Relaxed structures: C2/c LuNbO4(010) on P63mc CdSe(11-20)

2 cells of LuNbO4(010) on 1 of CdSe(11-20), with [100] along [0001]; the film is strained by +2.6% and −0.3% in the plane and −0.6% along its normal. The learned potential PET-MAD placed the film on the substrate, for up to three pairs of terminations. DFT then relaxed up to 6 Å on each side of the interface, with the rest of the substrate held and the rest of the film rigid, and the same atoms of each slab alone.

The strained slab of C2/c LuNbO4(010) alone (16 Lu, 16 Nb and 64 O atoms), relaxed in r2SCAN+rVV10:
96
Lattice="7.0487 0 0 0 7.4971 0 0 0 33.6" pbc="T T F"
O 6.018 1.808 6.573
O 2.956 1.905 6.573
O 2.494 5.556 6.573
O 6.481 5.653 6.573
Lu 0.963 1.856 7.574
Nb 4.487 1.856 7.568
Nb 0.963 5.604 7.568
Lu 4.487 5.604 7.574
O 4.377 0.101 8.406
O 4.597 3.611 8.407
O 0.853 3.849 8.406
O 1.073 7.359 8.407
O 6.418 1.71 9.204
O 2.558 2.002 9.203
O 2.893 5.459 9.204
O 6.082 5.75 9.203
Nb 2.726 3.73 10.015
Nb 6.251 7.479 10.015
Lu 6.25 3.73 10.161
Lu 2.726 7.479 10.161
O 4.751 0.31 11.071
O 4.226 3.404 11.073
O 1.226 4.059 11.071
O 0.701 7.152 11.073
O 2.427 1.554 11.858
O 6.55 2.161 11.86
O 5.951 5.302 11.858
O 3.025 5.909 11.86
Lu 4.489 1.854 12.777
Lu 0.965 5.603 12.777
Nb 0.964 1.854 12.961
Nb 4.488 5.603 12.961
O 0.811 0.132 13.809
O 1.116 3.577 13.804
O 4.336 3.88 13.809
O 4.64 7.325 13.804
O 2.879 1.703 14.474
O 6.099 2.006 14.468
O 6.404 5.452 14.474
O 2.574 5.754 14.468
Nb 6.249 3.728 15.317
Nb 2.725 7.476 15.317
Lu 2.726 3.73 15.501
Lu 6.251 7.479 15.501
O 1.262 0.286 16.418
O 0.664 3.427 16.419
O 4.786 4.035 16.418
O 4.188 7.175 16.419
O 5.951 1.554 17.18
O 3.025 2.161 17.181
O 2.427 5.302 17.18
O 6.55 5.909 17.181
Lu 0.965 1.854 18.099
Lu 4.489 5.603 18.099
Nb 4.488 1.854 18.283
Nb 0.964 5.603 18.283
O 4.336 0.132 19.13
O 4.64 3.577 19.126
O 0.811 3.88 19.13
O 1.116 7.325 19.126
O 6.404 1.703 19.796
O 2.574 2.006 19.79
O 2.879 5.452 19.796
O 6.099 5.754 19.79
Nb 2.725 3.728 20.638
Nb 6.249 7.476 20.638
Lu 6.251 3.73 20.822
Lu 2.726 7.479 20.822
O 4.786 0.286 21.739
O 4.188 3.427 21.741
O 1.262 4.035 21.739
O 0.664 7.175 21.741
O 2.449 1.53 22.561
O 6.524 2.183 22.564
O 5.973 5.278 22.561
O 2.999 5.932 22.564
Lu 4.487 1.856 23.458
Lu 0.962 5.604 23.458
Nb 0.962 1.854 23.638
Nb 4.487 5.603 23.638
O 0.795 0.123 24.438
O 1.121 3.587 24.438
O 4.319 3.872 24.438
O 4.645 7.335 24.438
O 2.808 1.728 25.239
O 6.154 1.984 25.242
O 6.332 5.477 25.239
O 2.629 5.733 25.242
Lu 2.716 3.731 26.093
Nb 6.242 3.731 26.085
Nb 2.718 7.48 26.085
Lu 6.24 7.479 26.093
O 1.188 0.022 27.09
O 0.721 3.696 27.092
O 4.713 3.771 27.09
O 4.246 7.445 27.092
